Relaxed structures from a DFT study of Y in place of Zr paired with a vacancy of O at the 180° domain wall on (100) in polar orthorhombic (Pca21) ZrO2

They can include metastable forms and reference structures, such as a clean host or a free molecule. Learned potentials proposed many of the starting structures, and made any amorphous part.

The defect with the wall at one place (O127YZr63, charge +1), relaxed in r2SCAN+rVV10:
191
Lattice="5.0826 5.0604 0 -5.0826 5.0604 0 -0.0706 -0.079 42.0612" pbc="T T T"
Zr 0.099 4.946 0.176
Zr 0.098 10.006 0.176
O -2.79 5.806 0.607
O 2.294 5.806 0.607
O -1.241 3.425 1.267
O -1.241 8.485 1.267
O 1.299 3.608 1.372
O 1.299 8.668 1.372
O -0.459 0.774 1.962
O -0.459 5.835 1.962
Zr -2.431 4.916 2.465
Zr 2.652 4.916 2.465
Zr 0.065 2.569 2.795
Zr 0.065 7.63 2.795
O -3.103 6.663 3.263
O 1.979 6.663 3.263
O -1.185 3.954 3.873
O 3.897 3.954 3.873
O -3.733 3.934 4.016
O 1.35 3.934 4.016
O -0.605 1.582 4.558
O -0.605 6.642 4.558
Zr -2.469 2.567 5.085
Zr -2.469 7.627 5.085
Zr 0.07 4.917 5.418
Zr 0.07 9.978 5.418
O -3.16 5.911 5.929
O 1.923 5.911 5.929
O -1.201 3.544 6.483
O -1.201 8.604 6.483
O 1.34 3.549 6.658
O 1.34 8.61 6.658
O -0.63 0.851 7.19
O -0.63 5.912 7.19
Zr -2.481 4.924 7.717
Zr 2.602 4.924 7.717
Zr 0.054 2.568 8.044
Zr 0.054 7.628 8.044
O -3.183 6.633 8.576
O 1.9 6.633 8.576
O -1.214 3.94 9.111
O 3.868 3.94 9.11
O -3.756 3.941 9.295
O 1.326 3.941 9.296
O -0.65 1.575 9.824
O -0.65 6.635 9.824
Zr -2.496 2.566 10.348
Zr -2.496 7.627 10.348
Zr 0.041 4.923 10.674
Zr 0.041 9.984 10.673
O -3.202 5.922 11.216
O 1.88 5.922 11.217
O -1.229 3.556 11.744
O -1.229 8.617 11.742
O 1.312 3.553 11.933
O 1.312 8.612 11.932
O -0.666 0.861 12.46
O -0.666 5.92 12.46
Zr -2.512 4.931 12.979
Zr 2.572 4.931 12.979
Zr 0.026 2.573 13.304
Zr 0.026 7.632 13.303
O -3.218 6.635 13.854
O 1.864 6.634 13.857
O -1.244 3.94 14.38
O 3.839 3.938 14.374
O -3.786 3.947 14.566
O 1.296 3.947 14.571
O -0.684 1.577 15.097
O -0.681 6.636 15.1
Zr -2.527 2.569 15.609
Zr 2.557 2.57 15.61
Zr 0.012 4.926 15.938
Zr 0.01 9.987 15.933
O -3.232 5.924 16.49
O 1.847 5.929 16.498
O -1.26 3.565 17.018
O -1.258 8.628 17.002
O 1.281 3.551 17.207
O 1.281 8.604 17.197
O -0.694 0.875 17.738
O -0.697 5.924 17.749
Zr -2.545 4.935 18.235
Zr 2.545 4.933 18.24
Zr -0.002 2.583 18.576
Zr 0.002 7.632 18.566
O -3.244 6.643 19.131
O 1.831 6.626 19.157
O 3.821 3.928 19.613
O -1.275 3.949 19.661
O -3.819 3.978 19.798
O 1.278 3.974 19.842
O -0.711 1.577 20.399
O -0.686 6.659 20.449
Zr -2.562 2.594 20.869
Zr 2.536 2.591 20.863
Zr -0.015 4.907 21.238
Zr 0.011 9.994 21.177
O -3.3 5.983 21.803
O 1.8 6.013 21.912
O -1.329 8.75 22.219
O -1.256 3.477 22.282
O 1.296 3.564 22.422
O 1.309 8.665 22.361
O -0.609 5.672 23.132
O -0.73 0.82 23.236
Zr -2.505 4.892 23.496
Zr 2.487 4.94 23.543
Y -0.027 7.657 23.714
Zr 0.158 2.519 23.788
O -2.812 6.788 24.22
O 1.645 6.515 24.766
O -1.301 3.644 24.958
O 1.213 4.04 25.01
O -3.809 4.125 25.028
O 3.739 3.786 25.107
O 0.33 1.706 25.754
Zr 2.378 2.531 26.142
Zr -2.588 2.599 26.192
Zr -0.072 9.972 26.445
Zr -0.043 4.757 26.483
O -1.768 5.899 26.739
O 3.167 5.897 26.968
O 1.236 8.564 27.535
O 1.224 3.506 27.597
O -1.278 3.591 27.706
O -1.315 8.623 27.72
O 0.69 5.979 27.991
O 0.738 0.843 28.203
Zr -2.587 4.908 28.791
Zr 2.515 4.914 28.754
Zr -0.016 2.525 29.133
Zr -0.034 7.621 29.08
O -1.864 6.61 29.552
O 3.221 6.622 29.594
O -3.846 3.937 30.137
O 1.225 3.947 30.142
O -1.313 3.911 30.33
O 3.779 3.911 30.325
O 0.683 1.549 30.842
O 0.677 6.59 30.777
Zr -2.58 2.552 31.406
Zr 2.511 2.567 31.41
Zr -0.039 4.91 31.731
Zr -0.043 9.969 31.741
O -1.882 5.911 32.22
O 3.199 5.903 32.23
O 1.222 3.529 32.768
O 1.215 8.587 32.762
O -1.322 3.545 32.952
O -1.322 8.605 32.955
O 0.647 0.844 33.479
O 0.653 5.915 33.461
Zr -2.591 4.909 34.037
Zr 2.491 4.91 34.042
Zr -0.059 2.552 34.368
Zr -0.057 7.611 34.37
O -1.908 6.626 34.862
O 3.174 6.628 34.864
O -3.878 3.933 35.4
O 1.202 3.935 35.401
O -1.337 3.931 35.579
O 3.746 3.929 35.58
O 0.621 1.566 36.124
O 0.623 6.623 36.12
Zr -2.609 2.564 36.667
Zr 2.472 2.563 36.668
Zr -0.073 4.914 37.002
Zr -0.073 9.975 37.001
O -1.938 5.896 37.496
O 3.145 5.896 37.496
O 1.191 3.542 38.043
O 1.19 8.602 38.042
O -1.356 3.529 38.19
O -1.356 8.589 38.19
O 0.559 0.817 38.792
O 0.559 5.878 38.791
Zr -2.607 4.908 39.293
Zr 2.476 4.908 39.292
Zr -0.116 2.562 39.621
Zr -0.115 7.623 39.621
O -2.091 6.708 40.094
O 2.992 6.708 40.094
O -3.84 3.868 40.689
O 1.243 3.867 40.689
O -1.298 4.056 40.794
O 3.784 4.056 40.794
O 0.233 1.669 41.453
O 0.234 6.729 41.452
Zr -2.641 2.529 41.911
Zr 2.441 2.529 41.911

The defect with the wall at one place (O127YZr63, charge +1), relaxed in r2SCAN+rVV10:
191
Lattice="5.0826 5.0604 0 -5.0826 5.0604 0 -0.0706 -0.079 42.0612" pbc="T T T"
Zr -4.976 4.957 0.195
Zr 0.106 4.956 0.194
O -2.79 5.815 0.616
O 2.294 5.815 0.615
O -1.233 3.434 1.275
O -1.233 8.494 1.275
O 1.307 3.615 1.381
O 1.307 8.676 1.381
O -0.455 0.783 1.969
O -0.456 5.844 1.968
Zr -2.423 4.92 2.483
Zr 2.66 4.921 2.483
Zr 0.074 2.575 2.813
Zr 0.074 7.636 2.813
O -3.096 6.668 3.269
O 1.987 6.667 3.269
O -1.176 3.959 3.882
O 3.907 3.958 3.882
O -3.722 3.936 4.024
O 1.36 3.936 4.024
O -0.595 1.583 4.564
O -0.595 6.643 4.564
Zr -2.459 2.568 5.103
Zr -2.459 7.628 5.103
Zr 0.082 4.919 5.436
Zr 0.082 9.98 5.436
O -3.147 5.909 5.935
O 1.936 5.909 5.935
O -1.187 3.54 6.491
O -1.187 8.6 6.491
O 1.353 3.549 6.665
O 1.353 8.609 6.665
O -0.616 0.849 7.195
O -0.617 5.909 7.195
Zr -2.466 4.918 7.735
Zr 2.617 4.918 7.735
Zr 0.071 2.562 8.062
Zr 0.071 7.623 8.062
O -3.166 6.627 8.58
O 1.916 6.627 8.581
O -1.197 3.935 9.119
O 3.886 3.934 9.118
O -3.738 3.932 9.302
O 1.344 3.932 9.303
O -0.631 1.566 9.828
O -0.631 6.626 9.828
Zr -2.478 2.557 10.365
Zr -2.478 7.617 10.365
Zr 0.061 4.915 10.691
Zr 0.061 9.975 10.69
O -3.18 5.909 11.221
O 1.903 5.909 11.221
O -1.206 8.602 11.749
O -1.206 3.541 11.751
O 1.334 3.541 11.939
O 1.334 8.601 11.938
O -0.644 0.847 12.464
O -0.645 5.907 12.464
Zr -2.488 4.913 12.995
Zr 2.595 4.913 12.995
Zr 0.051 2.556 13.32
Zr 0.051 7.616 13.32
O -3.193 6.618 13.858
O 1.89 6.617 13.86
O -1.218 3.924 14.387
O 3.865 3.922 14.382
O -3.759 3.927 14.573
O 1.324 3.926 14.577
O -0.656 1.557 15.099
O -0.655 6.616 15.101
Zr -2.499 2.549 15.626
Zr -2.498 7.609 15.626
Zr 0.04 9.969 15.948
Zr 0.039 4.906 15.952
O -3.202 5.902 16.494
O 1.877 5.906 16.5
O -1.229 3.537 17.026
O -1.228 8.601 17.011
O 1.311 3.531 17.215
O 1.312 8.588 17.204
O -0.665 0.848 17.737
O -0.669 5.899 17.741
Zr -2.511 4.908 18.252
Zr 2.577 4.907 18.255
Zr 0.029 2.553 18.592
Zr 0.031 7.606 18.575
O -3.215 6.615 19.13
O 1.864 6.602 19.148
O 3.853 3.909 19.628
O -1.242 3.921 19.671
O -3.782 3.937 19.817
O 1.31 3.936 19.856
O -0.686 1.543 20.388
O -0.658 6.619 20.402
Zr -2.537 2.549 20.883
Zr 2.573 2.559 20.877
Zr 0.01 4.889 21.241
Zr 0.041 9.962 21.199
O -3.228 5.94 21.779
O 1.828 5.947 21.867
O -1.277 8.662 22.243
O -1.237 3.448 22.303
O 1.339 8.631 22.407
O 1.293 3.515 22.483
O -0.711 5.747 23.043
O -0.623 0.803 23.111
Zr -2.527 4.897 23.486
Zr 2.598 4.877 23.522
Zr 0.033 2.55 23.827
Y 0.049 7.579 23.843
O -3.206 6.623 24.436
O 1.962 6.512 24.617
O -1.254 3.86 24.954
O 3.816 3.965 25.034
O -3.727 3.947 25.116
O 1.295 3.923 25.069
O -0.66 1.638 25.941
O -0.618 6.646 25.962
Zr -2.556 2.561 26.186
Zr -2.498 7.608 26.164
Zr 0.051 4.818 26.375
Zr -4.958 4.93 26.447
O -2.974 5.795 26.931
O 1.622 5.941 27.346
O 3.77 3.78 27.645
O 1.235 3.374 27.659
O -1.27 3.872 27.721
O 1.244 8.467 27.694
O 0.219 0.674 28.468
Zr 2.506 4.892 28.846
Zr -2.747 4.987 28.805
Zr -0.097 2.571 29.099
Zr -0.065 7.797 29.145
O -1.833 6.676 29.433
O 3.084 6.72 29.539
O 1.225 3.993 30.17
O -3.878 3.993 30.265
O -1.329 3.923 30.36
O 3.788 3.914 30.365
O 0.654 6.574 30.651
O 0.688 1.61 30.857
Zr -2.594 2.588 31.407
Zr 2.479 2.583 31.438
Zr -0.054 4.926 31.729
Zr -0.033 10.029 31.791
O -1.898 5.933 32.198
O 3.189 5.927 32.212
O 1.218 3.555 32.785
O 1.208 8.601 32.798
O -1.323 3.577 32.966
O -1.33 8.642 32.973
O 0.648 5.957 33.428
O 0.657 0.88 33.496
Zr -2.586 4.924 34.062
Zr 2.483 4.94 34.052
Zr -0.061 2.587 34.392
Zr -0.058 7.643 34.385
O -1.907 6.646 34.862
O 3.173 6.655 34.864
O -3.876 3.965 35.419
O 1.201 3.968 35.41
O -1.336 3.952 35.593
O 3.744 3.953 35.59
O 0.618 1.595 36.134
O 0.626 6.643 36.116
Zr -2.609 2.584 36.687
Zr 2.475 2.586 36.683
Zr -0.069 4.939 37.023
Zr -0.071 9.998 37.019
O -1.936 5.918 37.502
O 3.145 5.916 37.502
O 1.195 3.561 38.052
O 1.193 8.618 38.052
O -1.352 3.55 38.2
O -1.352 8.61 38.199
O 0.562 0.834 38.8
O 0.563 5.898 38.796
Zr -2.604 4.924 39.312
Zr 2.481 4.923 39.312
Zr -0.113 2.579 39.639
Zr -0.113 7.641 39.64
O -2.088 6.724 40.101
O 2.995 6.724 40.1
O -3.833 3.879 40.698
O 1.25 3.879 40.697
O -1.292 4.072 40.803
O 3.791 4.072 40.803
O 0.234 1.68 41.46
O 0.235 6.74 41.458
Zr -2.635 2.537 41.93
Zr 2.447 2.538 41.931
